Relaxed structures: P6/mmm NbAu2(10-10) on P4/ncc Sr3SiO5(101)

7 cells of NbAu2(10-10) on 1 of Sr3SiO5(101), with [1-21-6] along [010]; the film is strained by +3.4% and −3.9% in the plane and +0.3% along its normal. The learned potential PET-MAD placed the film on the substrate, for up to three pairs of terminations. DFT then relaxed up to 6 Å on each side of the interface, with the rest of the substrate held and the rest of the film rigid, and the same atoms of each slab alone.

The interface (42 Au, 21 Nb, 70 O, 14 Si and 42 Sr atoms), relaxed in r2SCAN+rVV10:
189
Lattice="6.9025 0 0 0 12.8065 0 0 0 46.08" pbc="T T F"
O 0.039 10.204 7.079
O 4.913 7.38 7.163
O 1.435 1.945 7.271
Sr 4.877 10.963 7.563
Sr 1.24 4.508 7.809
O 2.392 6.673 7.824
O 6.032 0.419 7.856
Sr 0.262 8.153 7.932
Si 3.61 7.797 8.035
O 3.035 9.324 8.045
Si 0.074 1.722 8.143
O 6.032 3.084 8.071
Sr 1.332 11.625 8.238
Sr 3.732 1.694 8.279
Sr 4.837 5.219 8.544
O 3.433 12.399 9.246
O 2.819 3.827 9.49
O 0.006 5.536 9.6
O 4.115 7.47 9.579
O 0.599 1.483 9.689
O 5.654 10.284 9.88
O 0.731 8.526 10.547
Sr 2.15 6.468 10.604
Sr 5.641 12.787 10.6
O 4.463 2.217 10.818
Sr 3.366 9.832 10.762
Si 6.835 9.906 10.931
O 0.984 11.162 10.893
Si 3.455 3.498 10.976
Sr 6.849 3.432 11.076
Sr 2.138 0.495 11.339
O 4.251 4.858 11.38
Sr 5.6 7.003 11.379
O 2.375 3.058 12.124
O 3.451 7.875 12.279
O 6.178 9.651 12.42
O 4.176 12.027 12.442
O 0 0.997 12.583
O 1.076 5.813 12.738
Sr 4.731 1.924 13.509
O 6.178 3.948 13.514
Sr 1.28 8.327 13.509
Sr 3.451 5.429 13.844
O 2.375 10.541 13.81
Si 0 5.366 13.884
Sr 0 11.706 13.925
Si 3.451 11.769 13.884
O 5.826 6.595 13.959
O 2.726 0.381 14.255
Sr 1.28 2.405 14.26
Sr 4.731 8.808 14.26
O 4.527 11.322 15.031
O 3.451 3.332 15.186
O 0.725 5.108 15.327
O 2.726 7.484 15.349
O 0 9.26 15.49
O 5.826 1.27 15.645
Sr 5.623 3.784 16.416
Sr 2.172 10.187 16.416
O 0.725 12.211 16.421
O 4.527 5.997 16.717
Si 0 0.823 16.791
Sr 3.451 0.886 16.751
Sr 0 7.163 16.832
Si 3.451 7.226 16.791
O 1.076 2.051 16.866
Sr 2.172 4.265 17.167
O 4.176 8.644 17.162
Sr 5.623 10.668 17.167
O 2.375 6.779 17.938
O 3.451 11.595 18.093
O 6.178 0.565 18.234
O 4.176 2.941 18.256
O 0 4.717 18.397
O 1.076 9.534 18.552
Sr 4.731 5.644 19.323
O 6.178 7.668 19.328
Sr 1.28 12.048 19.323
O 2.375 1.454 19.624
Sr 0 2.62 19.739
Si 3.451 2.683 19.698
Si 0 9.086 19.698
Sr 3.451 9.15 19.658
O 5.826 10.315 19.773
O 2.726 4.101 20.069
Sr 1.28 6.125 20.074
Sr 4.731 12.528 20.074
O 4.527 2.236 20.845
O 3.451 7.052 21
O 0.725 8.828 21.141
O 2.726 11.204 21.163
O 0 0.195 21.289
O 5.831 4.981 21.643
O 0.822 3.161 22.047
Sr 2.168 1.11 22.303
Sr 5.586 7.475 22.254
Sr 3.426 4.558 22.495
O 4.416 9.688 22.564
Sr 6.863 10.87 22.625
Si 3.406 10.983 22.629
Si 0.13 4.495 22.66
O 1.155 5.772 22.75
Sr 2.172 8.06 22.923
Sr 5.685 1.584 22.965
O 4.204 12.372 22.972
O 2.287 10.638 23.758
O 3.47 2.536 24.071
O 6.808 8.536 24.108
O 6.585 4.087 24.18
O 4.293 6.255 24.177
O 0.804 0.764 24.281
O 6.19 11.464 25.043
Sr 4.764 9.432 25.079
O 2.479 7.808 25.301
Sr 0.166 6.473 25.387
Si 0.112 12.77 25.51
Sr 1.44 2.865 25.645
Si 3.588 6.682 25.606
Sr 4.763 3.738 25.727
Sr 3.716 12.766 25.745
Sr 1.177 9.775 25.98
O 6.007 1.062 26.2
O 2.905 5.329 26.236
O 4.822 7.354 26.458
O 1.323 12.344 26.525
O 3.415 10.536 26.671
Au 6.701 4.068 28.066
Nb 2.461 4.982 28.328
Nb 6.032 1.262 28.359
Nb 5.349 8.155 28.364
Nb 3.444 10.273 28.528
Nb 1.247 12.346 28.584
Nb 0.499 6.695 28.723
Nb 4.145 2.905 28.751
Au 0.886 9.441 29.378
Au 1.552 2.255 29.515
Au 5.789 11.252 29.494
Au 3.716 0.259 29.557
Au 2.918 7.563 29.606
Au 4.926 5.618 29.659
Au 0.31 0.277 31.063
Au 5.315 2.147 31.067
Au 3.259 3.914 31.091
Au 1.262 5.645 31.064
Au 6.31 7.628 31.078
Au 4.337 9.43 31.062
Au 2.287 11.217 31.05
Nb 2.807 1.177 32.319
Nb 3.798 6.662 32.345
Nb 1.844 8.5 32.325
Nb 6.761 10.332 32.338
Nb 4.76 12.139 32.341
Nb 0.834 2.988 32.364
Nb 5.757 4.818 32.366
Au 0.341 0.258 33.752
Au 5.271 2.088 33.752
Au 3.299 3.917 33.752
Au 1.327 5.747 33.752
Au 6.257 7.576 33.752
Au 4.285 9.406 33.752
Au 2.313 11.235 33.752
Au 3.798 0.254 35.025
Au 1.826 2.084 35.025
Au 6.756 3.913 35.025
Au 4.784 5.743 35.025
Au 2.812 7.572 35.025
Au 0.84 9.402 35.025
Au 5.77 11.231 35.025
Nb 6.266 1.177 36.433
Nb 4.294 3.006 36.433
Nb 2.322 4.836 36.433
Nb 0.349 6.665 36.433
Nb 5.28 8.495 36.433
Nb 3.308 10.324 36.433
Nb 1.335 12.154 36.433
Au 3.797 0.252 37.714
Au 1.825 2.082 37.714
Au 6.755 3.911 37.714
Au 4.783 5.741 37.714
Au 2.811 7.57 37.714
Au 0.839 9.4 37.714
Au 5.769 11.229 37.714
Au 0.338 0.257 39.063
Au 5.268 2.087 39.063
Au 3.296 3.916 39.063
Au 1.324 5.746 39.063
Au 6.254 7.575 39.063
Au 4.282 9.405 39.063
Au 2.31 11.234 39.063

The strained slab of P6/mmm NbAu2(10-10) alone (42 Au and 21 Nb atoms), relaxed in r2SCAN+rVV10:
63
Lattice="6.9025 0 0 0 12.8065 0 0 0 24" pbc="T T F"
Nb 6.384 1.057 6.744
Nb 4.205 3.136 6.723
Nb 2.425 4.736 6.71
Nb 5.328 8.46 6.704
Nb 1.274 12.249 6.697
Nb 0.261 6.792 6.767
Nb 3.35 10.3 6.807
Au 3.817 0.279 7.603
Au 6.769 3.931 7.591
Au 2.813 7.575 7.621
Au 1.838 2.1 7.721
Au 4.801 5.768 7.719
Au 0.87 9.441 7.663
Au 5.771 11.23 7.694
Au 0.361 0.264 9.249
Au 5.293 2.102 9.207
Au 1.34 5.759 9.211
Au 6.283 7.603 9.249
Au 4.291 9.407 9.24
Au 2.345 11.257 9.227
Au 3.317 3.933 9.25
Nb 2.844 1.176 10.506
Nb 0.834 3.035 10.501
Nb 5.798 4.827 10.499
Nb 3.799 6.681 10.51
Nb 1.841 8.5 10.496
Nb 6.773 10.334 10.516
Nb 4.793 12.177 10.496
Au 0.358 0.275 11.913
Au 5.289 2.104 11.913
Au 3.317 3.934 11.913
Au 1.345 5.763 11.913
Au 6.275 7.593 11.913
Au 4.303 9.422 11.913
Au 2.331 11.252 11.913
Au 3.816 0.271 13.185
Au 1.843 2.1 13.185
Au 6.774 3.93 13.185
Au 4.802 5.759 13.185
Au 2.829 7.589 13.185
Au 0.857 9.418 13.185
Au 5.788 11.248 13.185
Nb 6.284 1.193 14.594
Nb 4.311 3.023 14.594
Nb 2.339 4.852 14.594
Nb 0.367 6.682 14.594
Nb 5.298 8.511 14.594
Nb 3.325 10.341 14.594
Nb 1.353 12.17 14.594
Au 3.815 0.269 15.875
Au 1.842 2.098 15.875
Au 6.773 3.928 15.875
Au 4.801 5.757 15.875
Au 2.829 7.587 15.875
Au 0.856 9.416 15.875
Au 5.787 11.246 15.875
Au 0.355 0.274 17.224
Au 5.285 2.103 17.224
Au 3.313 3.933 17.224
Au 1.341 5.762 17.224
Au 6.272 7.592 17.224
Au 4.3 9.421 17.224
Au 2.327 11.251 17.224

The interface (42 Au, 21 Nb, 70 O, 14 Si and 42 Sr atoms), relaxed in r2SCAN+rVV10:
189
Lattice="6.9025 0 0 0 12.8065 0 0 0 46.08" pbc="T T F"
O 3.534 3.871 6.97
O 4.79 8.494 7.21
O 1.488 1.2 7.341
Sr 1.462 4.569 7.496
O 2.409 6.963 7.801
Sr 4.686 11.008 7.843
O 5.939 0.323 7.961
Sr 3.76 1.854 8.039
Si 3.482 8.158 8.133
Si 0.165 1.524 8.205
O 6.424 3.02 8.186
O 2.616 9.567 8.339
Sr 4.738 5.146 8.377
Sr 0.108 8.036 8.4
Sr 1.379 11.719 8.61
O 6.867 5.875 9.442
O 3.454 12.253 9.447
O 4.155 7.676 9.566
O 2.54 3.96 9.695
O 0.629 1.247 9.775
O 5.985 10.261 9.761
Sr 2.205 6.45 10.628
Sr 5.593 0.062 10.681
O 4.439 2.294 10.76
O 0.827 8.516 10.766
Sr 0.039 3.459 10.894
Si 3.406 3.544 11.012
Sr 3.406 9.89 10.993
Si 0.044 9.915 11.058
O 1.066 11.172 11.143
O 4.243 4.891 11.415
Sr 5.581 6.952 11.42
Sr 2.171 0.564 11.473
O 2.375 3.058 12.184
O 3.451 7.875 12.339
O 6.178 9.651 12.48
O 4.176 12.027 12.502
O 0 0.997 12.643
O 1.076 5.813 12.798
Sr 4.731 1.924 13.569
O 6.178 3.948 13.575
Sr 1.28 8.327 13.569
Si 0 5.366 13.945
Sr 3.451 5.429 13.904
O 2.375 10.541 13.871
Si 3.451 11.769 13.945
O 5.826 6.595 14.019
Sr 0 11.706 13.986
O 2.726 0.381 14.315
Sr 1.28 2.405 14.321
Sr 4.731 8.808 14.321
O 4.527 11.322 15.092
O 3.451 3.332 15.246
O 0.725 5.108 15.387
O 2.726 7.484 15.409
O 0 9.26 15.55
O 5.826 1.27 15.705
Sr 5.623 3.784 16.476
Sr 2.172 10.187 16.476
O 0.725 12.211 16.482
Sr 3.451 0.886 16.811
O 4.527 5.997 16.778
Si 0 0.823 16.852
O 1.076 2.051 16.926
Sr 0 7.163 16.892
Si 3.451 7.226 16.852
Sr 2.172 4.265 17.228
O 4.176 8.644 17.222
Sr 5.623 10.668 17.228
O 2.375 6.779 17.999
O 3.451 11.595 18.154
O 6.178 0.565 18.295
O 4.176 2.941 18.316
O 0 4.717 18.457
O 1.076 9.534 18.612
Sr 4.731 5.644 19.383
O 6.178 7.668 19.389
Sr 1.28 12.048 19.383
O 2.375 1.454 19.685
Sr 3.451 9.15 19.718
Sr 0 2.62 19.799
Si 3.451 2.683 19.759
Si 0 9.086 19.759
O 5.826 10.315 19.833
O 2.726 4.101 20.129
Sr 1.28 6.125 20.135
Sr 4.731 12.528 20.135
O 4.527 2.236 20.906
O 3.451 7.052 21.061
O 0.725 8.828 21.202
O 2.726 11.204 21.223
O 0.015 0.196 21.331
O 5.864 5.016 21.495
Sr 2.133 1.099 22.291
O 0.795 3.166 22.252
Sr 5.663 7.502 22.288
O 4.507 9.716 22.59
Sr 6.871 10.912 22.612
Si 0.009 4.536 22.66
Sr 3.49 4.566 22.712
Si 3.49 10.989 22.656
O 1.055 5.792 22.821
O 4.203 12.423 22.901
Sr 5.624 1.6 23.045
Sr 2.236 8.024 22.954
O 2.447 10.656 23.886
O 6.105 4.192 24.034
O 3.465 2.311 24.068
O 4.203 6.972 24.137
O 0.101 8.423 24.286
O 0.689 0.701 24.472
O 6.038 11.384 24.86
Sr 1.433 2.973 25.239
O 2.767 5.067 25.203
Sr 4.891 9.283 25.248
Sr 3.231 0.018 25.482
Si 3.682 6.346 25.549
Sr 0.403 6.291 25.566
Si 6.67 12.695 25.577
Sr 1.275 9.794 25.868
Sr 4.79 3.395 26.112
O 5.527 0.906 26.188
O 2.857 7.574 26.282
O 4.967 5.905 26.463
O 0.799 12.125 26.701
O 0.182 4.217 26.787
Au 4.097 10.749 27.978
Au 6.121 8.834 28.165
Nb 4.863 0.628 28.419
Nb 3.352 7.857 28.408
Nb 5.268 6.19 28.524
Nb 6.846 11.691 28.539
Nb 0.684 4.033 28.579
Nb 2.684 2.287 28.742
Nb 1.722 9.744 28.959
Au 5.09 3.343 29.538
Au 3.001 5.171 29.632
Au 0.881 7.044 29.57
Au 0.231 1.433 29.744
Au 2.481 12.335 29.727
Au 5.47 12.311 31.022
Au 6.526 5.135 31.107
Au 4.655 7.072 31.056
Au 3.713 1.526 31.172
Au 1.657 3.316 31.193
Au 2.622 8.755 31.187
Au 0.611 10.62 31.177
Nb 1.152 0.534 32.396
Nb 6.092 2.415 32.447
Nb 4.121 4.227 32.42
Nb 2.122 6.058 32.384
Nb 0.147 7.863 32.444
Nb 5.086 9.694 32.394
Nb 3.135 11.501 32.474
Au 3.612 1.469 33.831
Au 1.639 3.298 33.831
Au 6.57 5.128 33.831
Au 4.598 6.957 33.831
Au 2.626 8.787 33.831
Au 0.653 10.616 33.831
Au 5.584 12.446 33.831
Au 0.166 1.465 35.103
Au 5.097 3.294 35.103
Au 3.124 5.124 35.103
Au 1.152 6.953 35.103
Au 6.083 8.783 35.103
Au 4.111 10.612 35.103
Au 2.138 12.442 35.103
Nb 4.606 0.558 36.512
Nb 2.634 2.387 36.512
Nb 0.662 4.217 36.512
Nb 5.593 6.046 36.512
Nb 3.62 7.876 36.512
Nb 1.648 9.705 36.512
Nb 6.579 11.535 36.512
Au 0.165 1.463 37.793
Au 5.096 3.292 37.793
Au 3.123 5.122 37.793
Au 1.151 6.951 37.793
Au 6.082 8.781 37.793
Au 4.109 10.61 37.793
Au 2.137 12.44 37.793
Au 3.608 1.468 39.142
Au 1.636 3.297 39.142
Au 6.566 5.127 39.142
Au 4.594 6.956 39.142
Au 2.622 8.786 39.142
Au 0.65 10.615 39.142
Au 5.58 12.445 39.142

The interface (42 Au, 21 Nb, 70 O, 14 Si and 42 Sr atoms), relaxed in r2SCAN+rVV10:
189
Lattice="6.9025 0 0 0 12.8065 0 0 0 46.08" pbc="T T F"
O 0.039 10.204 7.05
O 4.913 7.38 7.134
O 1.435 1.945 7.242
Sr 4.877 10.963 7.534
O 6.032 0.419 7.827
Sr 1.24 4.508 7.781
O 2.392 6.673 7.795
Sr 0.262 8.153 7.903
O 6.032 3.084 8.042
Si 3.61 7.797 8.007
O 3.035 9.324 8.016
Si 0.074 1.722 8.114
Sr 1.332 11.625 8.209
Sr 3.732 1.694 8.251
Sr 4.837 5.219 8.515
O 3.433 12.399 9.217
O 2.819 3.827 9.461
O 0.006 5.536 9.571
O 4.115 7.47 9.55
O 0.599 1.483 9.661
O 5.654 10.284 9.851
O 0.731 8.526 10.518
Sr 2.15 6.468 10.576
Sr 5.641 12.787 10.571
Sr 3.366 9.832 10.733
O 4.463 2.217 10.79
Si 3.455 3.498 10.948
Si 6.835 9.906 10.902
O 0.984 11.162 10.864
Sr 6.849 3.432 11.047
Sr 2.138 0.495 11.311
Sr 5.6 7.003 11.35
O 4.251 4.858 11.351
O 2.375 3.058 12.095
O 3.451 7.875 12.25
O 6.178 9.651 12.391
O 4.176 12.027 12.413
O 0 0.997 12.554
O 1.076 5.813 12.709
Sr 4.731 1.924 13.48
O 6.178 3.948 13.485
Sr 1.28 8.327 13.48
Sr 3.451 5.429 13.815
O 2.375 10.541 13.781
Si 0 5.366 13.856
O 5.826 6.595 13.93
Sr 0 11.706 13.896
Si 3.451 11.769 13.856
O 2.726 0.381 14.226
Sr 1.28 2.405 14.231
Sr 4.731 8.808 14.231
O 4.527 11.322 15.002
O 3.451 3.332 15.157
O 0.725 5.108 15.298
O 2.726 7.484 15.32
O 0 9.26 15.461
O 5.826 1.27 15.616
Sr 5.623 3.784 16.387
Sr 2.172 10.187 16.387
O 0.725 12.211 16.392
Sr 3.451 0.886 16.722
O 4.527 5.997 16.688
Si 0 0.823 16.763
O 1.076 2.051 16.837
Sr 0 7.163 16.803
Si 3.451 7.226 16.763
Sr 2.172 4.265 17.138
O 4.176 8.644 17.133
Sr 5.623 10.668 17.138
O 2.375 6.779 17.909
O 3.451 11.595 18.064
O 6.178 0.565 18.205
O 4.176 2.941 18.227
O 0 4.717 18.368
O 1.076 9.534 18.523
Sr 4.731 5.644 19.294
O 6.178 7.668 19.299
Sr 1.28 12.048 19.294
O 2.375 1.454 19.595
Sr 3.451 9.15 19.629
Sr 0 2.62 19.71
Si 3.451 2.683 19.67
Si 0 9.086 19.67
O 5.826 10.315 19.744
O 2.726 4.101 20.04
Sr 1.28 6.125 20.045
Sr 4.731 12.528 20.045
O 4.527 2.236 20.816
O 3.451 7.052 20.971
O 0.725 8.828 21.112
O 2.726 11.204 21.134
O 0.007 0.202 21.227
O 5.816 4.882 21.502
Sr 2.169 1.024 22.161
Sr 5.639 7.487 22.244
O 0.83 3.147 22.285
O 4.488 9.642 22.441
Sr 3.38 4.525 22.512
Si 3.495 10.912 22.547
Sr 6.796 10.921 22.627
Si 0.016 4.53 22.653
O 1.024 5.815 22.698
O 4.311 12.305 22.838
Sr 5.662 1.583 22.932
Sr 2.236 8.013 22.896
O 4.071 6.515 23.719
O 2.436 10.606 23.755
O 3.415 2.265 24.019
O 6.277 4.217 24.139
O 0.952 0.358 24.172
O 6.779 8.4 24.353
Sr 1.31 2.829 25.07
Si 3.498 6.334 25.22
O 6.1 11.363 25.156
O 2.609 4.968 25.265
Sr 3.539 12.682 25.253
Si 6.864 12.781 25.43
O 5.84 1.23 25.477
O 2.602 7.688 25.47
Sr 0.329 6.303 25.573
Sr 4.842 9.088 25.719
Sr 1.262 9.838 25.719
Sr 4.618 3.403 25.9
O 4.808 6.307 26.19
O 1.037 12.594 26.679
O 3.243 10.649 26.997
Au 3.769 0.973 28.107
Au 1.677 2.663 28.15
Au 6.391 4.128 28.399
Au 4.294 5.866 28.356
Au 2.274 7.708 28.385
Au 0.107 9.385 28.432
Au 5.51 11.667 28.419
Nb 1.125 12.776 28.695
Nb 2.938 10.501 28.815
Nb 6.03 1.423 29.65
Nb 3.914 3.269 29.663
Nb 1.822 5.063 29.725
Nb 6.803 6.832 29.68
Nb 4.751 8.649 29.817
Au 3.296 0.259 30.749
Au 1.458 2.196 30.954
Au 4.349 5.868 31.025
Au 6.319 3.989 31.126
Au 2.353 7.709 31.088
Au 0.411 9.55 31.111
Au 5.311 11.346 31.068
Au 6.802 0.421 32.314
Au 4.727 2.105 32.293
Au 2.854 4.038 32.345
Au 1.875 11.425 32.344
Au 0.863 5.873 32.365
Au 5.783 7.703 32.365
Au 3.806 9.556 32.363
Nb 2.354 1.289 33.698
Nb 0.382 3.119 33.698
Nb 5.312 4.948 33.698
Nb 3.34 6.778 33.698
Nb 1.368 8.607 33.698
Nb 6.298 10.437 33.698
Nb 4.326 12.267 33.698
Au 6.79 0.374 35.041
Au 4.818 2.203 35.041
Au 2.846 4.033 35.041
Au 0.874 5.862 35.041
Au 5.804 7.692 35.041
Au 3.832 9.522 35.041
Au 1.86 11.351 35.041
Au 3.339 0.373 36.342
Au 1.367 2.203 36.342
Au 6.297 4.032 36.342
Au 4.325 5.862 36.342
Au 2.353 7.691 36.342
Au 0.381 9.521 36.342
Au 5.311 11.35 36.342
Nb 5.806 1.282 37.721
Nb 3.834 3.111 37.721
Nb 1.862 4.941 37.721
Nb 6.792 6.77 37.721
Nb 4.82 8.6 37.721
Nb 2.848 10.429 37.721
Nb 0.876 12.259 37.721
Au 3.339 0.363 39.068
Au 1.367 2.193 39.068
Au 6.298 4.022 39.068
Au 4.325 5.852 39.068
Au 2.353 7.681 39.068
Au 0.381 9.511 39.068
Au 5.311 11.34 39.068

The strained slab of P6/mmm NbAu2(10-10) alone (42 Au and 21 Nb atoms), relaxed in r2SCAN+rVV10:
63
Lattice="6.9025 0 0 0 12.8065 0 0 0 24" pbc="T T F"
Au 3.267 0.253 6.619
Au 1.298 2.085 6.62
Au 6.224 3.91 6.619
Au 4.256 5.745 6.619
Au 2.279 7.57 6.62
Au 0.309 9.4 6.62
Au 5.241 11.232 6.62
Nb 5.729 1.193 7.98
Nb 3.756 3.023 7.98
Nb 1.784 4.852 7.979
Nb 6.715 6.68 7.98
Nb 4.741 8.511 7.979
Nb 2.771 10.34 7.98
Nb 0.798 12.169 7.98
Au 3.264 0.286 9.335
Au 1.291 2.115 9.336
Au 6.222 3.945 9.336
Au 4.249 5.774 9.336
Au 2.278 7.604 9.336
Au 0.305 9.434 9.336
Au 5.236 11.263 9.336
Au 6.713 0.288 10.651
Au 4.741 2.118 10.651
Au 2.769 3.947 10.651
Au 0.797 5.777 10.651
Au 5.727 7.606 10.65
Au 3.755 9.436 10.651
Au 1.783 11.266 10.651
Nb 2.274 1.21 12.005
Nb 0.302 3.039 12.005
Nb 5.232 4.869 12.005
Nb 3.26 6.698 12.005
Nb 1.288 8.528 12.005
Nb 6.218 10.357 12.005
Nb 4.246 12.187 12.005
Au 6.71 0.294 13.348
Au 4.738 2.124 13.348
Au 2.765 3.953 13.348
Au 0.793 5.783 13.348
Au 5.724 7.612 13.348
Au 3.752 9.442 13.348
Au 1.779 11.271 13.348
Au 3.258 0.293 14.649
Au 1.286 2.123 14.649
Au 6.216 3.953 14.649
Au 4.244 5.782 14.649
Au 2.272 7.612 14.649
Au 0.3 9.441 14.649
Au 5.23 11.271 14.649
Nb 5.726 1.202 16.028
Nb 3.754 3.031 16.028
Nb 1.782 4.861 16.028
Nb 6.712 6.691 16.028
Nb 4.74 8.52 16.028
Nb 2.768 10.35 16.028
Nb 0.795 12.179 16.028
Au 3.259 0.284 17.375
Au 1.287 2.113 17.375
Au 6.217 3.943 17.375
Au 4.245 5.772 17.375
Au 2.273 7.602 17.375
Au 0.301 9.431 17.375
Au 5.231 11.261 17.375
